Relaxed surfaces of Sr2ThO4 (Pbam)

Miller indices refer to the conventional cell with roughly a = 6.2 Å, b = 10.7 Å, c = 3.7 Å. A slab's termination, or an adsorbate's site, needn't be the most stable one. Unless it was free, the lattice is the bulk crystal's, which may come from another functional.

A (010) slab with Cl added as an adsorbate (ClO16Sr8Th4, net moment 1 μB), relaxed in r2SCAN with the first 18 atoms held:
29
Lattice="3.6814 6.1459 0 -3.6814 6.1459 0 0 0 25.0645" pbc="T T F"
O -1.841 7.97 6.759
O 1.841 7.97 6.759
Sr 0 0.472 6.93
Sr 0 6.618 6.93
O 0 4.581 8.231
O 0 10.726 8.231
Th -1.841 3.117 8.605
Th 1.841 3.117 8.605
O 0 1.728 9.151
O 0 7.874 9.151
Sr 0 5.795 10.594
Sr 0 11.941 10.594
O -1.841 3.993 10.701
O 1.841 3.993 10.701
O -1.841 7.066 11.864
O 1.841 7.066 11.864
Sr 0 2.722 11.97
Sr 0 8.868 11.97
O 0.008 4.852 13.314
O -0.007 10.999 13.312
Th 1.841 6.18 13.904
Th -1.84 6.174 14.015
O -0.051 1.512 14.194
O 0.053 7.657 14.194
O -1.84 4.674 15.624
Sr 0.055 3.394 15.726
O 1.842 4.954 15.689
Sr -0.052 9.54 15.727
Cl -1.839 7.75 17.082

A (010) slab with Cl added as an adsorbate (ClO16Sr8Th4, net moment 1 μB), relaxed in HSE06+D4 with the first 18 atoms held:
29
Lattice="3.6814 6.1459 0 -3.6814 6.1459 0 0 0 25.0645" pbc="T T F"
O -1.841 7.97 6.759
O 1.841 7.97 6.759
Sr 0 0.472 6.93
Sr 0 6.618 6.93
O 0 4.581 8.231
O 0 10.726 8.231
Th -1.841 3.117 8.605
Th 1.841 3.117 8.605
O 0 1.728 9.151
O 0 7.874 9.151
Sr 0 5.795 10.594
Sr 0 11.941 10.594
O -1.841 3.993 10.701
O 1.841 3.993 10.701
O -1.841 7.066 11.864
O 1.841 7.066 11.864
Sr 0 2.722 11.97
Sr 0 8.868 11.97
O 0.036 4.845 13.34
O -0.036 10.991 13.34
Th 1.841 6.202 13.86
Th -1.841 6.195 13.997
O -0.072 1.511 14.169
O 0.072 7.657 14.169
Sr 0.037 3.432 15.626
O -1.841 4.687 15.596
Sr -0.037 9.578 15.625
O 1.841 5.095 15.746
Cl -1.841 7.843 16.997
